Relaxed structures: amorphous SiO2/HfO2 with an oxide layer of 50% Ag and 50% Ti

Each slab has the added oxide between SiO2 below and HfO2 above. Learned potentials melted, quenched and relaxed it. DFT then relaxed only its middle, for up to 12 steps.

A slab (Ag4Hf24O106Si24Ti4), relaxed in r2SCAN:
162
Lattice="10.5 0 0 0 10.5 0 0 0 29" pbc="T T F"
O 3.533 9.895 5.317
O 1.272 0.677 5.405
O 3.287 2.171 5.372
O 3.229 7.18 5.666
O 9.991 2.781 5.76
Si 2.821 0.724 5.92
O 2.45 4.68 5.883
O 9.232 0.253 6.109
O 5.011 3.895 6.06
Si 0.002 1.269 6.167
O 7.404 2.807 6.216
Si 3.462 3.5 6.279
Si 3.416 8.642 6.347
Si 2.376 6.126 6.577
Si 8.826 3.444 6.687
O 0.836 6.633 6.739
O 8.62 5.064 6.786
Si 6.089 3.212 7.064
O 1.993 8.897 7.143
O 7.237 9.408 7.234
O 4.726 8.61 7.28
Si 8.752 9.887 7.408
O 3.221 0.674 7.526
O 6.768 6.92 7.48
O 9.786 8.64 7.581
O 0.48 1.343 7.726
Si 0.744 7.982 7.67
O 5.498 1.942 7.886
O 3.233 3.182 7.879
Si 7.53 5.58 7.902
Si 6.188 8.374 7.898
O 6.457 4.384 8.115
O 3.021 6.167 8.092
O 9.069 2.975 8.229
Si 3.953 1.817 8.428
O 8.807 0.345 8.727
Si 9.789 1.639 8.786
O 8.399 5.945 9.225
O 1.233 7.62 9.244
O 6.163 8.428 9.514
Si 2.563 6.637 9.57
O 3.636 1.6 9.962
O 3.927 7.265 10.148
O 10.134 2.102 10.291
Si 5.483 7.458 10.632
O 2.054 5.553 10.66
O 6.301 6.011 10.689
Si 7.949 5.68 10.764
Ag 5.087 3.995 10.933
O 8.351 4.144 11.046
O 5.567 0.718 11.356
Si 3.967 0.84 11.387
Si 9.087 2.716 11.416
Ag 0.475 8.222 11.386
O 7.993 1.564 11.578
O 3.227 9.923 11.571
O 8.585 6.761 11.769
O 5.418 8.064 12.097
Si 2.209 5.571 12.319
Si 6.57 1.52 12.383
O 3.506 1.837 12.548
O 6.089 3.028 12.636
O 3.36 4.471 12.701
O 2.62 7.066 12.724
O 9.915 2.953 12.754
Ti 3.76 8.554 12.765
O 0.822 5.132 13.023
Si 8.743 7.266 13.356
O 10.242 7.93 13.406
Si 3.272 3.051 13.563
O 6.625 0.652 13.719
Si 0.374 3.742 13.769
O 7.571 8.293 13.883
O 1.734 2.903 14.005
O 9.528 10.39 14.043
O 8.445 6.057 14.37
O 3.886 9.057 14.37
Ag 6.721 3.996 14.474
O 4.213 3.103 14.859
Hf 7.79 10.168 14.923
Ti 0.057 9.185 14.97
O 10.208 3.789 15.219
O 5.231 7.272 15.731
Hf 7.249 7.066 15.765
O 9.285 8.464 15.875
O 1.793 8.856 15.881
O 0.386 0.48 16.06
O 8.174 1.356 16.098
Ti 3.726 8.157 16.231
O 2.945 1.354 16.293
O 6.845 5.144 16.319
Hf 9.955 2.244 16.433
Si 4.177 2.387 16.354
O 6.883 9.083 16.464
O 5.601 1.743 16.719
Ti 1.954 10.47 16.948
O 3.769 9.612 17.418
O 3.786 3.506 17.473
Ag 1.869 4.897 17.501
O 3.192 6.905 17.48
O 8.523 3.291 17.773
O 7.964 6.894 17.935
Hf 7.209 1.543 17.966
O 0.454 2.579 18.095
O 8.645 10.347 18.112
Hf 7.082 4.864 18.24
Hf 7.151 8.883 18.443
O 1.345 0.104 18.641
O 6.141 0.136 18.968
O 6.263 3.06 18.971
O 0.201 5.213 19.004
O 5.398 5.413 19.057
O 5.426 8.218 19.147
O 0.256 8.282 19.097
Hf 3.949 6.816 19.34
Hf 9.767 3.405 19.442
Hf 4.337 3.459 19.412
Hf 9.607 6.79 19.424
Hf 4.214 10.136 19.381
Hf 10.053 10.104 19.465
O 3.591 1.558 19.811
O 8.74 1.62 19.91
O 8.34 4.996 19.923
O 3.084 5.005 19.958
O 3.072 8.573 19.995
O 8.413 8.563 20.012
O 4.423 3.294 21.572
O 9.675 3.289 21.589
O 4.424 6.796 21.569
O 9.675 6.791 21.589
O 4.422 10.297 21.572
O 9.673 10.287 21.586
O 1.897 3.294 21.77
O 7.149 3.297 21.777
O 1.894 6.794 21.766
O 7.151 6.799 21.778
O 1.895 10.291 21.767
O 7.147 10.3 21.779
Hf 3.014 1.544 22.053
Hf 8.265 1.547 22.073
Hf 3.013 5.046 22.053
Hf 8.266 5.047 22.073
Hf 3.013 8.544 22.051
Hf 8.265 8.55 22.072
Hf 0.434 3.291 23.168
Hf 5.675 3.298 23.16
Hf 0.433 6.792 23.168
Hf 5.675 6.799 23.157
Hf 0.433 10.29 23.166
Hf 5.674 10.299 23.161
O 9.643 1.541 23.541
O 4.384 1.551 23.529
O 9.638 5.04 23.546
O 4.382 5.051 23.527
O 4.383 8.549 23.525
O 9.638 8.547 23.545
O 1.585 1.54 23.585
O 6.825 1.55 23.595
O 1.581 5.045 23.585
O 6.823 5.049 23.59
O 1.582 8.539 23.585
O 6.822 8.55 23.591

A slab (Ag4Hf24O106Si24Ti4), relaxed in r2SCAN:
162
Lattice="10.5 0 0 0 10.5 0 0 0 28" pbc="T T F"
O 6.418 1.572 5.029
O 4.098 6.416 5.03
O 6.151 4.342 5.055
O 1.29 6.825 5.075
O 8.534 3.008 5.202
O 9.166 7.465 5.175
O 7.341 9.453 5.336
O 0.769 2.7 5.601
Si 6.956 3.012 5.599
O 6.619 6.899 5.606
O 4.811 10.078 5.594
O 10.021 4.987 5.664
Si 5.498 5.743 5.663
Si 6.309 0.128 5.789
Si 10.364 6.546 5.805
Si 2.75 7.057 5.769
Si 7.791 7.989 5.889
Si 9.867 3.431 6.01
O 2.774 8.665 6
O 2.642 0.963 6.059
Si 3.431 10.082 6.423
Si 2.055 2.389 6.557
O 3.116 3.634 6.578
O 6.863 2.955 7.232
O 5.06 5.32 7.169
O 2.64 6.227 7.163
O 6.517 0.387 7.374
O 10.346 6.828 7.416
Si 3.524 4.917 7.522
O 8.091 8.083 7.497
O 9.66 3.035 7.584
O 3.594 10.123 8.029
O 1.585 2.335 8.116
Si 6.589 1.735 8.259
Si 9.029 7.041 8.336
O 8.13 5.674 8.51
Si 0.155 2.55 8.818
O 5.192 2.083 9.003
O 3.302 4.602 9.07
O 7.676 1.536 9.423
O 10.342 1.088 9.53
Si 3.858 9.859 9.601
O 9.569 7.734 9.669
O 5.421 9.518 9.675
O 5.75 4.974 9.842
Si 7.128 5.787 9.832
O 6.81 7.362 9.922
O 0.336 3.611 10.032
O 3.08 8.639 10.306
Si 4.228 4.803 10.374
O 3.625 0.732 10.512
Si 4.76 1.922 10.555
Si 6.371 8.694 10.683
Si 7.486 0.859 10.89
O 7.592 9.74 10.879
Si 10.26 0.693 11.104
O 4.219 3.339 11.131
O 1.22 7.148 11.103
Si 10.32 7.944 11.057
O 7.901 5.329 11.16
O 3.686 6.111 11.168
O 0.008 9.574 11.328
O 6.052 1.412 11.439
Si 2.795 7.474 11.435
O 8.832 1.229 11.703
Ti 0.651 3.513 11.865
O 0.805 1.584 11.975
O 5.694 8.339 12.088
O 9.394 7.269 12.212
O 9.896 4.616 12.549
Si 8.755 5.758 12.454
O 2.074 4.028 12.733
Ag 2.657 0.837 12.993
O 2.891 7.969 12.954
Ag 10.481 9.205 13.726
O 7.922 5.833 13.813
Ti 5.575 9 13.822
O 4.239 10.16 13.954
Ag 1.379 5.782 14.106
O 7.16 9.723 14.299
Ag 2.21 3.147 14.686
Hf 2.787 8.83 14.896
O 1.067 7.725 15.132
O 1.766 0.033 15.219
O 4.947 7.931 15.178
O 9.489 0.061 15.271
O 9.938 4.665 15.399
Ti 8.643 5.932 15.536
Si 8.261 9.52 15.494
O 8.646 7.916 15.567
Hf 0.49 0.716 16.659
O 1.741 2.603 16.681
O 7.248 5.46 16.693
O 2.749 8.469 16.857
O 7.523 9.905 16.911
O 1.759 5.742 17.006
O 9.775 2.341 17.14
O 4.527 2.337 17.218
O 6.945 2.311 17.191
O 4.609 5.79 17.204
Hf 0.741 7.58 17.238
Hf 5.489 7.637 17.234
Hf 0.375 4.154 17.28
O 9.733 6.118 17.28
O 10.326 9.403 17.435
O 4.934 9.618 17.379
Hf 5.754 4.034 17.552
Ti 5.821 0.775 17.77
O 1.952 0.508 18.217
O 7.144 7.635 18.347
Hf 2.977 2.339 18.52
Hf 8.385 2.358 18.642
Hf 3.02 5.815 18.619
Hf 3.19 9.387 18.629
Hf 8.29 5.949 18.687
Hf 8.592 9.412 18.653
O 1.859 4.041 18.82
O 1.865 7.594 18.93
O 7.106 4.203 18.966
O 9.629 4.155 18.997
O 4.432 7.62 19.022
O 7.026 0.619 19.064
O 4.354 0.706 19.146
O 9.564 0.671 19.135
O 4.384 4.101 19.096
O 9.556 7.652 19.181
O 3.217 2.39 20.764
O 8.466 2.39 20.767
O 3.217 5.892 20.764
O 8.466 5.891 20.766
O 3.217 9.39 20.764
O 8.467 9.389 20.766
O 0.494 2.388 20.966
O 5.746 2.389 20.962
O 0.494 5.887 20.965
O 5.746 5.889 20.961
O 0.495 9.388 20.963
O 5.745 9.39 20.961
Hf 4.634 0.641 21.248
Hf 4.633 4.14 21.247
Hf 4.633 7.639 21.247
Hf 9.884 0.636 21.251
Hf 9.882 4.137 21.252
Hf 9.882 7.637 21.252
Hf 1.97 2.387 22.351
Hf 7.219 2.388 22.352
Hf 1.97 5.886 22.351
Hf 7.219 5.888 22.352
Hf 1.971 9.386 22.35
Hf 7.218 9.389 22.351
O 3.267 0.639 22.721
O 8.516 0.638 22.724
O 3.265 4.139 22.719
O 8.515 4.14 22.725
O 3.266 7.64 22.722
O 8.516 7.639 22.726
O 0.825 0.636 22.777
O 6.074 0.64 22.773
O 0.825 4.137 22.779
O 6.074 4.14 22.775
O 0.826 7.637 22.776
O 6.075 7.64 22.773

A slab (Ag4Hf24O106Si24Ti4), relaxed in r2SCAN:
162
Lattice="10.5 0 0 0 10.5 0 0 0 29" pbc="T T F"
O 2.559 4.74 5.434
O 4.433 6.752 5.448
O 5.259 4.156 5.504
O 10.474 4.151 5.771
Si 4.066 5.213 5.882
O 2.59 8.597 5.881
O 5.133 9.379 5.944
O 5.955 1.586 5.989
O 7.864 3.404 6.182
O 10.284 9.016 6.159
Si 4.122 8.143 6.287
Si 6.244 3.152 6.368
Si 1.242 4.993 6.386
O 0.971 6.608 6.417
O 7.634 10.082 6.445
Si 6.064 0.06 6.602
Si 1.165 8.214 6.588
Si 9.262 3.897 6.846
Si 8.955 9.348 7.085
O 3.843 5.244 7.481
O 9.126 5.378 7.488
O 8.441 7.936 7.658
O 5.896 3.523 7.914
O 1.379 4.453 7.938
O 4.256 7.725 7.885
O 5.434 0.229 8.102
O 9.848 2.943 8.061
O 1.408 8.662 8.122
O 6.817 6.023 8.262
Si 8.358 6.497 8.338
O 9.446 10.3 8.299
Si 3.867 6.323 8.675
Si 0.545 3.571 9.035
Si 6.134 4.733 8.976
Si 5.875 0.665 9.611
O 7.479 0.988 9.646
O 1.496 2.386 9.598
Si 1.907 8.552 9.631
O 4.836 5.451 9.695
O 2.772 7.096 9.672
Si 8.913 0.217 9.752
O 8.851 6.396 9.879
O 2.244 10.158 9.884
O 7.318 4.28 10.054
O 5.064 1.967 10.179
O 10.198 4.266 10.233
O 10.111 1.103 10.367
Si 1.523 1.002 10.607
Si 8.739 4.932 10.599
O 8.672 9.358 10.613
O 5.543 9.95 10.655
O 0.843 8.27 10.847
O 2.761 1.648 11.516
Si 4.286 2.082 11.623
O 0.969 0.184 12.056
Si 8.191 8.764 12.053
O 4.32 3.588 12.246
O 8.698 4.727 12.203
Ag 5.645 6.592 12.169
O 7.618 7.317 12.151
Si 0.625 9.143 12.19
Ag 9.727 2.046 12.3
Si 5.607 10.087 12.297
O 5.107 1.096 12.648
O 7.188 9.9 12.688
O 9.663 8.832 12.921
O 4.639 8.992 12.976
O 3.725 6.305 13.334
O 1.537 8.502 13.392
Ti 3.717 4.542 13.674
Si 9.154 4.844 13.743
O 10.044 3.428 14.018
O 10.122 6.084 14.036
O 2.071 4.115 14.33
Hf 3.415 8.107 14.278
Ti 0.281 7.659 14.631
O 7.846 5.028 14.674
Si 0.928 3.164 14.949
O 1.611 1.651 14.953
O 4.949 4.311 14.982
O 6.411 10.248 15.215
O 3.204 9.991 15.258
O 1.755 7.211 15.54
Ag 8.322 9.466 15.597
Ti 6.511 4.548 15.822
Si 2.62 0.833 15.943
O 4.565 7.961 15.871
O 10.126 8.457 16.116
O 7.098 2.93 16.219
Ti 5.154 9.991 16.266
O 4.095 1.413 16.393
O 0.419 3.39 16.437
O 1.878 0.663 17.419
O 5.972 5.609 17.351
Ag 7.881 7.331 17.395
O 9.858 6.191 17.6
Hf 0.991 7.379 17.63
O 5.962 8.707 17.641
O 9.498 0.833 17.705
O 2.676 8.69 17.696
O 6.007 0.696 17.797
O 2.648 6.108 17.762
Hf 7.789 1.995 17.853
Hf 4.274 7.507 17.925
O 2.606 3.115 18.016
Hf 0.62 2.352 18.135
Hf 4.47 2.302 18.292
O 9.115 3.35 18.452
O 6.348 3.129 18.721
O 0.598 8.918 19.021
Hf 2.44 10.031 19.215
Hf 2.531 4.787 19.287
Hf 5.997 4.994 19.33
Hf 9.672 5.12 19.264
O 7.959 8.901 19.316
Hf 6.188 9.868 19.341
Hf 9.511 10.117 19.344
O 4.292 8.989 19.49
O 0.774 3.792 19.551
O 4.049 1.002 19.676
O 4.283 3.846 19.654
O 7.803 5.883 19.75
O 0.887 6.311 19.709
O 4.459 6.341 19.677
O 0.809 0.938 19.769
O 7.772 0.951 19.754
O 2.549 5.071 21.415
O 6.051 5.072 21.415
O 9.552 5.071 21.413
O 2.551 10.32 21.416
O 6.049 10.321 21.416
O 9.553 10.32 21.417
O 2.551 2.346 21.608
O 6.051 2.346 21.61
O 9.548 2.347 21.608
O 2.55 7.598 21.607
O 6.051 7.598 21.61
O 9.55 7.597 21.608
Hf 0.799 1.231 21.898
Hf 4.3 1.231 21.899
Hf 7.799 1.232 21.899
Hf 0.799 6.482 21.897
Hf 4.3 6.482 21.897
Hf 7.8 6.482 21.897
Hf 2.551 3.817 22.997
Hf 6.051 3.818 22.998
Hf 9.55 3.818 22.998
Hf 2.551 9.067 22.999
Hf 6.051 9.068 23
Hf 9.552 9.067 23
O 0.8 2.67 23.421
O 4.3 2.671 23.424
O 7.8 2.67 23.426
O 0.799 5.112 23.371
O 4.299 5.112 23.371
O 7.802 5.111 23.371
O 0.801 7.919 23.422
O 4.299 7.92 23.423
O 7.801 7.919 23.425
O 0.801 10.362 23.373
O 4.3 10.361 23.374
O 7.8 10.36 23.373

A slab (Ag4Hf24O106Si24Ti4), relaxed in r2SCAN:
162
Lattice="10.5 0 0 0 10.5 0 0 0 29" pbc="T T F"
O 8.712 0.802 5.376
O 3.571 0.845 5.543
O 0.924 1.578 5.491
O 3.072 6.178 5.532
O 9.361 3.34 5.618
O 2.744 3.464 5.632
O 8.337 8.736 5.818
O 6.132 10.405 5.774
O 0.664 5.128 5.939
Si 9.87 1.815 5.956
O 8.807 6.131 6.028
O 4.128 8.732 6.002
Si 2.43 1.911 6.06
Si 7.721 10.218 6.12
Si 2.249 4.91 6.181
Si 4.583 10.281 6.301
Si 9.651 4.77 6.362
Si 3.612 7.319 6.588
Si 8.448 7.494 6.858
O 4.711 6.505 7.467
O 9.931 1.533 7.56
O 7.008 7.413 7.552
O 2.352 7.602 7.598
O 2.51 1.845 7.687
O 7.852 10.403 7.732
O 2.392 4.998 7.805
O 4.439 0.126 7.904
O 9.295 4.494 7.935
O 9.434 7.773 8.136
O 7.606 2.42 8.228
O 6.715 4.896 8.316
Si 6.062 6.389 8.327
Si 8.604 1.15 8.413
Si 2.115 6.365 8.637
Si 3.667 1.329 8.706
Si 7.96 3.932 8.687
O 4.771 2.489 9.082
O 0.725 6.502 9.392
Si 10.129 7.715 9.578
O 5.885 6.945 9.838
O 3.165 5.936 9.893
O 0.234 9.106 10.017
O 8.558 0.989 10.051
O 8.184 4.023 10.254
O 3.425 1.113 10.351
Ag 2.223 9.123 10.44
Si 4.694 2.223 10.656
O 9.073 7.08 10.672
O 4.124 8.657 11.065
O 6.06 1.57 11.226
Si 3.619 5.148 11.239
Si 5.214 7.523 11.205
O 4.297 3.651 11.306
Si 7.662 1.211 11.412
Si 8.797 3.903 11.714
O 10.426 3.929 11.655
O 4.641 6.169 11.982
O 2.346 4.952 12.213
Si 9.182 6.715 12.234
O 6.342 8.077 12.244
O 8.266 2.478 12.274
O 7.769 10.349 12.268
O 8.398 5.28 12.528
Si 0.819 4.857 12.634
O 0.242 6.389 12.658
Ag 2.468 7.813 12.725
Si 7.434 8.962 13.026
O 8.719 7.958 13.145
O 0.724 4.21 14.111
O 6.972 9.267 14.562
O 2.98 7.889 14.931
O 2.532 0.265 15.134
Ag 5.658 7.388 15.11
O 8.411 1.225 15.302
O 2.875 2.802 15.615
O 2.906 5.247 15.697
Ti 1.336 4.163 15.784
Si 3.001 9.327 15.762
Ti 7.909 10.259 15.939
Si 2.019 1.494 16.07
O 0.566 2.293 16.12
Ag 7.888 3.172 16.059
Ti 4.454 3.932 16.072
O 5.492 2.481 16.248
O 5.532 5.379 16.184
O 0.618 5.815 16.343
O 9.332 9.252 16.422
Ti 2.262 6.875 16.473
O 4.454 9.321 16.462
O 1.722 8.892 16.679
O 2.015 1.047 17.643
O 6.95 0.204 17.666
O 3.681 6.906 17.804
O 4.162 3.897 17.948
O 1.488 3.972 17.968
Hf 0.008 8.944 17.992
O 9.426 3.859 18.059
O 6.695 3.964 18.136
O 6.437 7.466 18.055
O 1.281 7.227 18.202
O 9.315 7.213 18.158
O 9.835 0.45 18.268
Hf 5.558 2.182 18.302
Hf 5.522 5.673 18.316
Hf 5.482 9.269 18.266
O 4.434 0.511 18.411
Hf 0.257 2.238 18.356
Hf 0.135 5.576 18.492
O 1.723 9.314 19.466
Hf 8.248 0.355 19.572
Hf 2.823 0.47 19.578
Hf 2.839 3.929 19.61
Hf 8.07 3.893 19.629
Hf 2.75 7.398 19.616
Hf 7.961 7.455 19.613
O 7.017 2.007 19.681
O 6.935 5.697 19.839
O 6.947 9.27 19.788
O 1.661 2.171 19.86
O 1.645 5.588 19.95
O 4.235 8.938 19.922
O 4.258 2.357 20.027
O 4.222 5.637 19.992
O 9.471 9.078 19.971
O 9.481 2.215 20.059
O 9.423 5.551 20.103
O 3.081 0.399 21.708
O 8.334 0.393 21.706
O 3.082 3.886 21.699
O 8.336 3.904 21.698
O 3.087 7.375 21.705
O 8.339 7.404 21.697
O 0.36 0.395 21.913
O 5.606 0.396 21.902
O 0.359 3.897 21.9
O 5.611 3.895 21.886
O 0.366 7.398 21.897
O 5.612 7.392 21.888
Hf 4.49 2.147 22.189
Hf 9.747 2.147 22.191
Hf 4.491 5.642 22.183
Hf 9.746 5.65 22.184
Hf 4.498 9.141 22.186
Hf 9.746 9.145 22.196
Hf 1.831 0.393 23.296
Hf 7.078 0.397 23.287
Hf 1.83 3.893 23.288
Hf 7.075 3.899 23.279
Hf 1.83 7.389 23.29
Hf 7.08 7.395 23.279
O 8.367 5.654 23.65
O 0.68 2.148 23.721
O 3.121 2.146 23.665
O 5.928 2.152 23.712
O 8.366 2.154 23.653
O 0.677 5.648 23.717
O 3.12 5.633 23.659
O 5.926 5.646 23.708
O 0.682 9.139 23.726
O 3.122 9.137 23.653
O 5.931 9.143 23.71
O 8.37 9.146 23.662

A slab (Ag4Hf24O106Si24Ti4), relaxed in r2SCAN:
162
Lattice="10.5 0 0 0 10.5 0 0 0 29" pbc="T T F"
O 4.519 5.859 5.264
O 6.736 7.377 5.403
O 4.384 8.617 5.366
O 4.951 3.143 5.599
O 8.844 5.83 5.742
O 5.227 0.574 5.801
Si 5.155 7.275 5.787
O 8.979 3.137 5.94
O 2.621 10.382 6.053
O 0.638 4.596 6.198
Si 4.517 4.554 6.255
Si 8.043 7.101 6.338
Si 4.161 9.939 6.272
O 8.569 0.456 6.447
O 9.036 8.365 6.4
O 1.422 2.11 6.508
Si 9.541 4.578 6.457
Si 5.426 1.963 6.616
O 3.075 4.313 6.949
Si 8.461 1.982 6.962
Si 1.598 0.597 7.089
Si 1.624 3.633 7.062
O 6.899 2.22 7.181
Si 9.264 9.726 7.237
O 0.322 10.137 7.281
O 5.689 4.797 7.362
O 5.017 7.252 7.414
O 7.51 6.721 7.836
O 4.37 9.854 7.912
O 4.508 1.939 7.97
O 9.303 4.631 8.091
Si 6.006 6.187 8.134
O 9.339 2.092 8.344
O 2.257 0.732 8.567
O 1.1 3.578 8.615
O 8.564 9.489 8.704
Si 3.866 0.668 8.753
Si 10.008 3.449 8.976
O 5.725 6.234 9.713
O 6.992 0.686 9.822
Ag 5.65 9.158 9.928
Si 8.306 10.355 10.074
O 4.23 0.562 10.277
Ag 5.941 2.523 10.256
O 9.632 0.633 10.621
O 9.792 3.308 10.562
O 7.97 9.241 11.231
Si 6.167 5.984 11.257
Si 9.67 1.974 11.532
O 6.425 4.412 11.453
O 7.542 6.746 11.631
Ag 5.283 0.388 12.237
O 4.978 6.603 12.187
O 8.243 2.016 12.326
Si 7.804 8.161 12.385
O 0.454 1.927 12.51
Ti 7.227 3.441 12.87
O 5.421 2.531 13.085
O 8.752 4.434 13.209
O 6.433 8.469 13.241
O 3.87 8.819 13.28
Si 5.014 7.676 13.417
O 9.057 8.144 13.385
O 2.81 2.384 13.627
O 1.864 10.396 13.553
Si 1.47 1.475 13.678
Si 4.247 2.958 14.115
O 3.99 4.537 14.364
Si 3.077 9.729 14.387
O 6.847 3.929 14.683
O 4.808 6.989 14.866
O 3.957 0.388 15.05
Si 9.16 8.089 15.014
O 0.758 1.615 15.121
Hf 8.807 4.567 15.146
O 8.54 2.368 15.53
O 8.972 6.518 15.455
O 4.848 2.595 15.641
O 1.918 5.878 15.612
O 0.024 8.697 15.591
O 7.92 8.921 15.637
Ti 3.622 5.663 15.744
O 2.687 8.801 15.69
Ag 6.557 6.407 16.14
Ti 6.691 2.662 16.229
O 10.467 4.016 16.261
Ti 10.049 1.994 16.406
O 6.621 0.821 16.527
Hf 4.383 1.031 16.947
O 7.543 4.361 16.962
Si 3.58 8.579 17.057
O 4.875 9.529 17.111
O 9.729 0.361 17.228
O 3.259 4.391 17.291
Hf 1.147 5.236 17.392
O 3.761 7.018 17.409
Hf 0.479 9.185 17.445
Hf 7.414 9.552 17.403
O 2.554 1.571 17.605
O 0.997 7.16 17.814
O 6.585 7.81 17.908
O 5.809 2.598 17.991
O 9.201 8.55 18.144
O 9.484 2.625 18.208
O 2.511 9.113 18.213
O 9.944 5.366 18.71
Hf 8.312 4.211 18.761
Si 3.684 4.458 18.913
O 7.634 0.363 19.171
O 4.999 5.31 19.193
O 0.721 0.105 19.342
O 4.376 0.63 19.284
O 2.295 5.331 19.283
Hf 2.405 7.361 19.491
Hf 2.372 1.341 19.55
Hf 9.638 1.255 19.624
Hf 5.982 7.017 19.607
Hf 9.29 7.154 19.611
Hf 6.104 1.518 19.655
O 7.661 5.788 19.741
O 3.731 3.123 19.863
O 0.725 2.55 20.131
O 4.221 8.008 20.109
O 7.677 2.874 20.158
O 0.625 8.002 20.166
O 7.648 8.221 20.218
O 2.422 6.932 21.747
O 9.414 6.928 21.748
O 2.426 1.675 21.772
O 5.918 1.673 21.773
O 9.413 1.673 21.774
O 5.915 6.927 21.752
O 2.425 9.459 21.945
O 5.927 9.456 21.948
O 9.422 9.457 21.946
O 2.422 4.202 21.957
O 5.918 4.2 21.968
O 9.418 4.199 21.963
Hf 0.673 8.342 22.226
Hf 4.174 8.339 22.227
Hf 7.673 8.338 22.23
Hf 0.671 3.087 22.255
Hf 4.17 3.084 22.259
Hf 7.667 3.086 22.261
Hf 2.425 0.418 23.35
Hf 2.421 5.68 23.336
Hf 5.918 5.68 23.343
Hf 9.42 5.68 23.338
Hf 5.925 0.418 23.352
Hf 9.423 0.417 23.351
O 0.672 1.713 23.725
O 4.172 1.712 23.734
O 7.667 1.714 23.735
O 0.669 6.972 23.697
O 4.167 6.972 23.705
O 7.667 6.972 23.706
O 0.672 4.532 23.772
O 4.167 4.53 23.78
O 7.67 4.532 23.778
O 0.674 9.77 23.764
O 4.176 9.768 23.764
O 7.677 9.769 23.769

A slab (Ag4Hf24O106Si24Ti4), relaxed in r2SCAN:
162
Lattice="10.5 0 0 0 10.5 0 0 0 29" pbc="T T F"
O 10.41 6.859 5.446
O 7.79 6.24 5.456
O 4.939 6.402 5.508
O 6.233 4.165 5.681
O 9.533 4.225 5.787
O 2.525 7.428 5.831
O 0.733 9.463 5.818
O 2.498 0.951 5.996
Si 6.339 5.727 6.011
Si 9.263 5.832 6.039
O 10.414 1.648 6.103
O 7.831 2.153 6.078
O 5.089 1.95 6.24
Si 0.988 7.881 6.167
Si 1.001 0.464 6.444
Si 6.422 2.822 6.549
Si 9.294 2.764 6.512
Si 3.802 6.824 6.623
Si 3.625 1.691 6.908
O 2.949 3.075 7.395
O 6.349 5.993 7.618
O 4.55 7.909 7.588
O 3.467 5.588 7.657
O 9.305 6.053 7.663
O 0.857 7.606 7.769
O 0.977 0.293 8.05
O 1.061 4.887 8.006
O 3.947 0.714 8.141
O 9.174 3.035 8.136
O 6.599 3.22 8.136
O 7.126 8.416 8.093
Si 2.572 4.368 8.269
Si 5.906 7.375 8.323
Si 0.24 6.236 8.399
O 9.079 9.995 8.781
O 6.504 0.295 8.886
Si 7.905 3.385 9.113
Si 7.565 9.588 9.112
Si 4.963 0.477 9.346
Si 0.054 10.367 9.341
O 2.942 4.195 9.838
O 7.699 4.808 9.91
O 5.704 7.156 9.908
O 0.203 6.277 9.969
O 4.44 9.633 10.081
O 0.734 9.15 10.172
O 4.889 1.68 10.414
O 8.114 2.398 10.392
O 10.272 0.993 10.47
O 7.414 9.09 10.636
Si 6.47 7.876 11.145
Si 9.139 1.661 11.422
Si 2.97 4.249 11.473
Si 7.828 5.256 11.48
Si 0.286 5.846 11.518
Si 4.093 9.283 11.622
O 2.737 8.438 11.721
Si 1.129 8.727 11.69
O 9.398 5.108 11.829
O 7.488 6.823 11.773
O 1.518 4.868 11.897
Si 4.422 1.69 11.964
O 3.191 2.732 12.053
O 4.128 5.111 12.193
O 0.463 7.309 12.19
O 5.357 8.431 12.186
O 3.907 0.198 12.412
O 8.104 0.825 12.396
O 10.005 2.535 12.482
O 6.928 4.513 12.585
O 0.699 9.834 12.779
O 5.718 2.004 12.863
Si 7.093 1.44 13.547
Ti 5.379 4.954 13.582
Ti 9.584 3.278 14.083
Ag 9.963 8.698 14.097
O 10.267 4.938 14.192
O 7.869 2.637 14.343
Ag 2.222 9.436 14.393
O 6.683 0.306 14.623
O 5.404 6.458 14.623
O 5.034 3.791 14.845
O 2.42 6.585 14.862
Ti 1.416 5.1 15.021
O 2.452 3.686 15.104
Ag 7.452 6.907 15.07
O 4.114 8.989 15.335
Ag 0.131 0.507 15.388
O 10.402 2.645 15.581
O 9.418 7.388 15.564
Hf 5.254 10.436 15.943
Hf 3.952 7.094 16.137
O 4.213 1.44 16.499
Hf 3.896 3.415 16.502
O 0.789 5.312 16.771
Hf 0.269 7.35 17.009
O 0.446 9.523 16.977
O 3.575 5.333 17.3
O 2.394 7.869 17.293
O 5.604 6.97 17.456
Hf 0.151 3.253 17.555
O 5.768 4.015 17.602
O 5.724 9.535 17.608
O 8.924 4.373 17.676
O 8.445 9.623 17.664
O 2.136 3.218 17.827
Hf 7.389 3.047 18.147
O 9.082 7.132 18.115
O 9.615 1.659 18.153
Hf 7.229 8.057 18.188
Ti 9.938 10.268 18.287
O 6.446 1.424 18.536
Hf 2.233 4.979 19.018
Hf 5.265 5.556 19.015
O 0.838 6.638 19.036
Hf 2.242 8.203 19.294
Hf 9.062 5.578 19.395
O 7.123 6.434 19.445
Hf 5.539 10.474 19.424
O 0.268 4.195 19.548
O 3.55 6.619 19.474
O 0.454 9.342 19.617
O 3.914 4.129 19.738
O 3.765 9.516 19.698
O 7.472 4.037 19.77
O 7.028 9.252 19.79
O 2.062 2.51 21.386
O 5.559 2.509 21.386
O 9.06 2.509 21.387
O 2.058 7.759 21.387
O 5.561 7.759 21.389
O 9.06 7.76 21.389
O 2.064 5.035 21.579
O 5.56 5.034 21.582
O 9.061 5.033 21.585
O 2.062 10.285 21.582
O 5.563 10.284 21.581
O 9.06 10.283 21.586
Hf 0.312 3.921 21.87
Hf 3.811 3.92 21.87
Hf 7.31 3.921 21.87
Hf 0.311 9.17 21.873
Hf 3.811 9.171 21.871
Hf 7.311 9.17 21.875
Hf 2.062 1.257 22.969
Hf 5.562 1.255 22.969
Hf 9.061 1.256 22.971
Hf 2.063 6.505 22.969
Hf 5.561 6.505 22.971
Hf 9.062 6.505 22.971
O 0.312 2.547 23.34
O 3.811 2.548 23.342
O 7.307 2.547 23.341
O 0.311 7.795 23.344
O 3.807 7.798 23.341
O 7.31 7.798 23.346
O 0.312 0.108 23.396
O 3.812 0.108 23.395
O 7.31 0.108 23.4
O 0.314 5.355 23.395
O 3.812 5.357 23.398
O 7.309 5.358 23.395
